Relaxed point defects in Fe5GeB2 (I4/mcm)

Each is one defect in a periodic cell, named by the atoms that it adds and removes. Nearby atoms may have rearranged, and its site needn't be the most stable one. Unless it was free, the lattice is the bulk crystal's, which may come from another functional.

One interstitial H atom (B16Fe40Ge8H, net moment 93.5 μB), relaxed in r2SCAN with the lattice free:
65
Lattice="5.6038 5.6038 0 -5.6038 0 -10.4964 -22.4153 0 -20.9928" pbc="T T T"
Fe -26.131 0.951 -30.097
Fe -24.265 0.951 -27.647
Fe -20.527 4.689 -27.647
B -18.933 4.96 -26.244
Fe -21.462 1.886 -24.834
Fe -17.725 3.752 -24.837
Ge -22.396 0.015 -23.624
Ge -19.592 2.82 -23.624
Fe -20.527 0.95 -22.413
Fe -17.725 1.887 -22.411
Fe -15.86 3.752 -22.411
Fe -22.397 0.019 -21.001
B -18.933 0.679 -21.004
B -16.132 2.16 -20.998
Fe -19.595 2.821 -21.001
B -17.452 3.48 -20.998
B -14.652 4.96 -21.004
Fe -14.927 0.955 -19.59
Fe -17.726 1.885 -19.593
Fe -15.858 3.754 -19.593
Fe -13.057 4.689 -19.6
Ge -16.81 0.018 -18.376
Ge -13.99 2.837 -18.376
Fe -13.053 0.955 -17.162
Fe -15.873 1.9 -17.159
Fe -12.123 3.754 -17.158
Fe -9.323 4.685 -17.162
B -11.848 2.16 -15.753
B -10.528 3.48 -15.753
Fe -16.791 0.019 -15.75
B -14.65 0.678 -15.747
Fe -13.991 2.819 -15.75
B -7.726 4.961 -15.747
Fe -13.059 0.949 -14.339
Fe -10.256 1.887 -14.34
Fe -6.518 3.753 -14.338
Fe -9.318 4.69 -14.339
Ge -11.188 0.02 -13.127
Ge -8.389 2.82 -13.127
Fe -9.318 0.949 -11.916
Fe -6.518 1.886 -11.917
Fe -4.651 3.753 -11.917
Fe -7.454 4.689 -11.917
Fe -11.187 0.017 -10.505
B -7.726 0.678 -10.508
B -4.922 2.157 -10.512
Fe -8.385 2.819 -10.505
B -6.247 3.482 -10.512
B -3.443 4.961 -10.508
Fe -6.504 1.9 -9.096
Fe -4.665 3.739 -9.096
Fe -1.846 4.685 -9.093
H -8.386 0.018 -7.879
Ge -5.567 0.018 -7.879
Ge -2.783 2.802 -7.879
Fe -4.65 1.885 -6.662
Fe -0.9 3.739 -6.663
Fe -5.586 0.017 -5.253
B -3.444 0.679 -5.251
Fe -2.782 2.821 -5.253
B -0.643 2.157 -5.247
B 0.682 3.482 -5.247
Fe -1.85 0.95 -3.841
Fe 1.889 4.689 -3.841
Fe 3.753 4.69 -1.42

One interstitial C atom (B20CFe50Ge10, net moment 113.8 μB), relaxed in r2SCAN with the lattice free:
81
Lattice="-2.8235 -8.3721 5.2651 8.3678 -2.7685 5.246 2.7861 8.4105 5.306" pbc="T T T"
Ge 0.024 0.006 2.614
Fe 1.871 4.634 3.833
Fe 0.912 -3.707 3.852
Fe 4.643 -1.845 3.868
Fe 1.848 -0.925 3.879
Fe 3.729 0.932 3.877
Fe 0.926 1.861 3.874
Fe -0.013 -5.57 5.247
B 2.117 -4.919 5.237
B 4.932 -3.467 5.203
B 6.266 -2.135 5.201
B 2.181 6.215 5.19
B -0.68 -3.414 5.25
Fe 2.794 -2.787 5.276
B 0.627 -2.116 5.257
B 3.459 -0.664 5.289
Fe -0.008 0.019 5.307
Fe 5.584 -0.003 5.281
B 2.138 0.661 5.282
B 4.922 2.145 5.286
Fe 2.79 2.803 5.278
B 3.458 4.93 5.262
Fe 6.621 -3.813 6.42
Fe -0.953 -7.432 6.643
Fe 3.7 -4.673 6.638
Fe 7.472 -0.901 6.648
Fe 1.842 -6.502 6.656
Fe 0.915 -3.719 6.673
Fe 1.86 -0.929 6.688
Fe 3.715 0.943 6.697
Fe 0.935 1.876 6.701
Fe 6.51 1.864 6.683
Fe 4.642 3.747 6.709
Fe 1.844 4.678 6.664
Fe 3.713 6.551 6.666
Fe 4.808 -2.009 6.785
Ge 2.761 -8.349 7.899
Ge -0.013 -5.596 7.9
Ge 5.562 -5.573 7.862
Ge 2.782 -2.798 7.897
Ge -0.001 0.025 7.915
Ge 5.575 0.022 7.907
Ge 2.776 2.837 7.919
Ge 8.361 2.798 7.897
Ge 5.556 5.637 7.936
C 5.998 -3.201 8.016
Fe 4.635 -9.274 9.086
Fe 6.496 -7.4 9.102
Fe 3.698 -6.485 9.13
Fe 1.839 -4.637 9.139
Fe 7.318 -4.51 9.139
Fe 0.94 -1.847 9.104
Fe 7.42 0.944 9.134
Fe 1.862 0.965 9.129
Fe 4.629 1.885 9.137
Fe 6.488 3.754 9.123
Fe 9.294 4.698 9.056
Fe 4.607 -3.679 9.209
Fe 6.477 -1.81 9.205
Fe 3.705 -0.911 9.154
B 6.225 -9.003 10.49
B 4.9 -7.691 10.513
B 2.117 -0.624 10.546
Fe 0.005 0.041 10.5
B 9.021 0.683 10.528
B 6.22 2.165 10.537
Fe 8.356 2.8 10.488
Fe 5.55 -5.557 10.555
B 3.404 -4.911 10.578
Fe 2.745 -2.758 10.577
B 4.885 -2.088 10.602
B 7.707 -0.612 10.568
Fe 5.551 0.052 10.576
B 3.43 0.696 10.553
B 6.204 -3.406 10.659
Fe 6.497 -7.42 11.921
Fe 7.435 -4.637 11.969
Fe 4.599 -3.689 11.995
Fe 6.488 -1.803 11.992
Fe 3.689 -0.884 11.98
Fe 7.425 0.976 11.96

One interstitial O atom (B20Fe50Ge10O, net moment 117.4 μB), relaxed in r2SCAN with the lattice free:
81
Lattice="8.416 -2.8055 -5.2743 0.0006 -0.0006 -10.5497 2.8048 8.4158 5.2746" pbc="T T T"
Fe 3.674 -0.877 -11.96
Fe 6.604 -1.797 -11.874
Fe 7.474 0.936 -11.947
B 6.252 2.132 -10.56
Fe 8.396 2.81 -10.553
B 2.116 -0.642 -10.534
B 7.763 -0.636 -10.499
Fe 5.585 0.002 -10.544
B 3.446 0.678 -10.533
B 9.071 0.672 -10.539
Fe 9.408 4.617 -9.219
Fe 6.539 -1.861 -9.109
Fe 3.719 -0.918 -9.12
Fe 7.467 0.945 -9.124
Fe 1.857 0.958 -9.127
Fe 4.658 1.872 -9.142
Fe 6.488 3.69 -9.134
Ge 0.006 0.01 -7.911
Ge 5.599 0.019 -7.908
Ge 2.797 2.813 -7.905
Ge 8.41 2.799 -7.908
Ge 5.588 5.616 -7.911
O 8.407 5.619 -7.909
Fe 7.481 -0.914 -6.698
Fe 9.358 0.948 -6.692
Fe 3.731 0.95 -6.693
Fe 0.923 1.883 -6.678
Fe 6.537 1.885 -6.673
Fe 4.671 3.743 -6.677
Fe 10.336 3.698 -6.684
Fe 1.863 4.676 -6.693
Fe 3.734 6.559 -6.694
Fe 7.406 4.618 -6.599
Fe 8.402 -2.78 -5.274
B 3.441 -0.636 -5.32
B 9.078 -0.641 -5.286
Fe 5.614 0.011 -5.278
B 2.133 0.671 -5.279
B 7.758 0.689 -5.285
B 4.939 2.149 -5.264
Fe 2.797 2.813 -5.272
Fe 8.425 2.818 -5.269
B 3.461 4.955 -5.28
Fe 5.599 5.63 -5.265
Fe 11.216 5.607 -5.265
B 2.153 6.263 -5.32
B 6.247 3.457 -5.224
B 9.08 4.948 -5.22
B 7.735 6.289 -5.22
Fe 7.522 -0.869 -3.859
Fe 3.727 0.939 -3.866
Fe 9.352 0.949 -3.867
Fe 0.934 1.879 -3.851
Fe 4.66 3.747 -3.851
Fe 1.867 4.688 -3.866
Fe 3.726 6.552 -3.871
Fe 6.543 1.876 -3.85
Fe 10.291 3.739 -3.845
Fe 7.471 4.682 -3.835
Ge 0.003 0.011 -2.636
Ge 5.6 0.023 -2.632
Ge 2.797 2.814 -2.639
Ge 8.411 2.802 -2.633
Ge 5.59 5.615 -2.635
Fe 1.856 0.953 -1.402
Fe 4.652 1.874 -1.417
Fe 6.528 3.735 -1.424
Fe 3.738 4.674 -1.401
Fe 9.343 4.682 -1.434
Fe 7.471 6.555 -1.434
Fe 4.665 7.483 -1.419
Fe 2.797 2.813 0.003
B 4.932 3.462 -0.011
B 2.148 4.948 0.017
B 7.737 4.946 -0.048
Fe 5.607 5.601 0
B 3.478 6.268 0.016
B 9.077 6.292 -0.048
Fe 7.407 6.62 1.331
Fe 3.737 4.668 1.423
Fe 4.673 7.49 1.404

One interstitial He atom (B20Fe50Ge10He, net moment 116.4 μB), relaxed in r2SCAN with the lattice free:
81
Lattice="8.4014 -2.8007 -5.2874 2.8003 8.4015 -5.2879 2.8006 8.4017 5.2873" pbc="T T T"
He 8.419 5.597 -7.936
Ge 11.174 5.602 -7.94
Fe 9.351 0.946 -6.715
Fe 10.275 3.739 -6.669
Fe 6.561 7.456 -6.669
Fe 10.276 9.319 -6.69
Fe 7.362 4.538 -6.543
Fe 9.473 6.658 -6.543
B 9.08 -0.663 -5.306
B 7.76 0.654 -5.295
B 9.071 4.943 -5.283
B 7.765 6.252 -5.282
B 4.96 7.74 -5.29
B 6.277 9.06 -5.278
B 11.893 9.07 -5.284
B 9.076 10.542 -5.295
Fe 11.22 11.192 -5.335
Fe 8.42 2.782 -5.245
B 6.241 3.414 -5.21
Fe 5.61 5.597 -5.249
B 10.595 7.782 -5.21
Fe 8.416 8.413 -5.245
Fe 12.278 12.944 -4.041
Fe 7.475 -0.947 -3.915
Fe 9.351 0.912 -3.88
Fe 6.538 1.83 -3.853
Fe 4.667 3.724 -3.859
Fe 10.291 3.725 -3.853
Fe 3.738 6.541 -3.895
Fe 6.545 7.471 -3.853
Fe 4.669 9.331 -3.87
Fe 10.298 9.366 -3.853
Fe 7.484 10.284 -3.881
Fe 9.361 12.142 -3.916
Fe 7.496 4.678 -3.817
Fe 9.34 6.518 -3.817
Ge 5.617 11.199 -2.651
Ge 8.462 13.995 -2.653
Ge 5.613 -0.047 -2.645
Ge 2.817 2.797 -2.646
Ge 8.416 2.767 -2.647
Ge 5.587 5.6 -2.65
Ge 8.42 8.429 -2.648
Ge 11.223 11.243 -2.645
Fe 9.338 4.676 -1.48
Fe 7.498 6.519 -1.481
Fe 1.902 0.93 -1.416
Fe 4.685 1.848 -1.427
Fe 6.545 3.725 -1.444
Fe 3.732 4.664 -1.416
Fe 4.65 7.478 -1.444
Fe 10.291 7.47 -1.444
Fe 6.544 9.349 -1.438
Fe 3.743 10.267 -1.41
Fe 9.361 10.278 -1.402
Fe 7.492 12.131 -1.41
Fe 4.691 13.049 -1.438
Fe 6.585 14.92 -1.444
Fe 5.603 5.596 -0.052
B 6.234 7.775 -0.087
B 5.001 14.623 -0.087
Fe 2.817 2.797 -0.005
B 4.956 3.457 -0.019
B 2.158 4.936 0.009
B 7.763 4.945 -0.015
B 3.474 6.256 -0.002
B 9.073 6.251 -0.015
Fe 2.824 8.399 0.038
Fe 8.417 8.406 -0.048
B 4.946 9.073 -0.014
B 7.743 10.527 0.004
Fe 5.617 11.199 -0.005
B 6.289 13.325 -0.014
Fe 7.358 6.653 1.246
Fe 3.766 4.665 1.418
Fe 4.696 7.456 1.392
Fe 6.549 9.325 1.4
Fe 3.767 10.272 1.428
Fe 4.685 13.073 1.4
Ge 2.847 8.396 2.638
Fe 2.832 8.4 5.236

One interstitial N atom (B20Fe50Ge10N, net moment 115.5 μB), relaxed in r2SCAN with the lattice free:
81
Lattice="8.4129 -2.8444 -5.2651 2.7462 8.3979 -5.2862 2.7605 8.3856 5.2737" pbc="T T T"
Ge 11.141 5.595 -7.899
Fe 9.344 0.923 -6.696
Fe 10.263 3.683 -6.692
Fe 7.398 4.639 -6.68
Fe 9.277 6.499 -6.68
Fe 6.471 7.424 -6.667
Fe 10.214 9.279 -6.682
B 13.182 11.887 -5.378
B 9.054 -0.699 -5.276
B 7.755 0.611 -5.294
Fe 8.394 2.774 -5.29
B 6.245 3.379 -5.275
B 9.018 4.904 -5.275
Fe 5.53 5.522 -5.257
Fe 11.158 5.56 -5.272
B 7.678 6.222 -5.269
B 4.866 7.719 -5.286
B 10.494 7.696 -5.268
Fe 8.342 8.36 -5.268
B 6.192 9.022 -5.269
B 11.808 9.024 -5.28
B 8.99 10.501 -5.276
Fe 11.109 11.164 -5.279
N 3.743 4.64 -4.323
Fe 7.455 -0.968 -3.862
Fe 9.328 0.903 -3.871
Fe 6.604 1.742 -3.899
Fe 10.241 3.692 -3.853
Fe 7.412 4.629 -3.863
Fe 9.276 6.495 -3.87
Fe 3.616 6.584 -3.873
Fe 6.453 7.418 -3.875
Fe 4.598 9.318 -3.874
Fe 10.207 9.29 -3.855
Fe 7.399 10.232 -3.855
Fe 9.255 12.101 -3.857
Fe 12.04 13.04 -3.873
Fe 4.952 3.405 -3.49
Ge 11.153 5.587 -2.659
Ge 5.505 11.185 -2.654
Ge 8.305 13.998 -2.655
Ge 5.588 -0.035 -2.618
Ge 2.764 2.772 -2.585
Ge 8.359 2.77 -2.646
Ge 5.572 5.602 -2.579
Ge 8.328 8.35 -2.649
Ge 11.127 11.178 -2.638
Fe 7.518 11.983 -1.6
Fe 4.508 13.045 -1.458
Fe 6.445 15.004 -1.461
Fe 1.853 0.909 -1.399
Fe 4.645 1.815 -1.384
Fe 6.519 3.71 -1.388
Fe 9.264 4.659 -1.438
Fe 7.424 6.512 -1.392
Fe 10.218 7.426 -1.424
Fe 4.592 7.452 -1.415
Fe 6.48 9.331 -1.41
Fe 9.312 10.182 -1.433
Fe 3.697 10.266 -1.387
Fe 3.738 4.614 -1.336
B 6.158 13.348 -0.374
Fe 2.769 2.772 0.022
B 4.924 3.424 0.023
B 2.112 4.939 0.005
B 7.701 4.917 0.011
Fe 5.567 5.592 0.027
Fe 11.147 5.569 -0.001
B 9.017 6.23 -0.001
B 3.422 6.252 0.009
B 6.209 7.722 0.003
Fe 8.349 8.354 -0.008
B 4.894 9.058 -0.003
B 7.735 10.495 -0.004
Fe 5.603 11.203 0.015
Fe 3.71 4.641 1.414
Fe 7.431 6.504 1.421
Fe 4.613 7.466 1.402
Fe 6.495 9.322 1.413
Fe 3.701 10.283 1.39
Fe 4.549 13.12 1.385

One interstitial Co atom (B20CoFe50Ge10, net moment 117.4 μB), relaxed in r2SCAN with the lattice free:
81
Lattice="8.3938 -2.7881 -5.3314 2.8115 8.4028 -5.3302 8.3947 -2.7867 5.3318" pbc="T T T"
Fe 9.297 0.885 -6.883
Fe 12.162 1.864 -6.819
Fe 15.824 3.713 -6.823
Fe 10.289 3.807 -6.822
Fe 7.457 4.683 -6.764
Fe 13.055 4.676 -6.764
B 10.609 2.217 -5.506
Fe 8.393 2.825 -5.453
B 17.372 3.354 -5.508
Fe 11.22 -0.017 -5.446
B 16.098 2.1 -5.385
Fe 13.992 2.787 -5.367
B 6.253 3.433 -5.375
B 11.887 3.474 -5.377
B 9.057 4.947 -5.358
B 9.022 -0.657 -5.332
B 7.756 0.616 -5.331
B 13.32 0.662 -5.348
Fe 5.599 5.576 -5.349
Fe 11.201 5.57 -5.258
B 7.747 6.241 -5.331
Co 7.21 -1.208 -4.239
Fe 9.565 1.163 -4.223
Fe 10.198 -1.833 -3.999
Fe 6.576 1.786 -3.999
Fe 12.127 1.853 -3.959
Fe 17.746 1.87 -3.98
Fe 10.243 3.697 -3.962
Fe 15.853 3.723 -3.975
Fe 12.98 -0.917 -3.884
Fe 14.912 0.954 -3.902
Fe 4.707 3.706 -3.928
Fe 7.466 4.604 -3.919
Fe 13.075 4.621 -3.9
Fe 3.727 6.546 -3.919
Fe 8.375 -0.033 -2.815
Ge 13.926 -2.801 -2.679
Ge 8.379 -2.702 -2.7
Ge 5.697 -0.057 -2.685
Ge 11.078 0.006 -2.684
Ge 16.796 0.06 -2.683
Ge 8.391 2.66 -2.696
Ge 2.86 2.761 -2.681
Ge 14 2.791 -2.679
Ge 11.194 5.529 -2.681
Ge 5.598 5.579 -2.699
Fe 15.86 -3.727 -1.526
Fe 14.922 -0.943 -1.479
Fe 1.857 0.902 -1.478
Fe 13.017 0.924 -1.45
Fe 9.304 4.563 -1.501
Fe 12.086 -1.848 -1.419
Fe 3.766 -0.96 -1.446
Fe 4.692 1.804 -1.416
Fe 10.192 1.779 -1.351
Fe 6.531 3.684 -1.437
Fe 12.127 3.674 -1.442
Fe 6.597 -1.812 -1.339
Fe 9.478 -1.095 -1.168
Fe 7.297 1.051 -1.168
Fe 13.947 -2.806 -0.113
Fe 11.204 5.531 -0.122
B 11.848 -3.493 -0.017
B 2.134 -0.687 -0.043
B 13.341 -0.666 -0.021
B 3.436 0.629 -0.022
B 11.848 2.123 0.003
B 10.533 3.416 -0.026
B 10.585 -2.201 0.101
B 7.738 -0.668 0.057
Fe 5.556 -0.027 0.087
Fe 11.222 -0.011 0.082
B 9.041 0.628 0.056
B 6.192 2.162 0.099
Fe 8.39 2.791 0.064
Fe 12.192 -1.912 1.445
Fe 3.677 -0.951 1.406
Fe 6.502 -1.904 1.469
Fe 9.311 -0.939 1.523
Fe 7.472 0.905 1.525
Fe 10.272 1.861 1.461
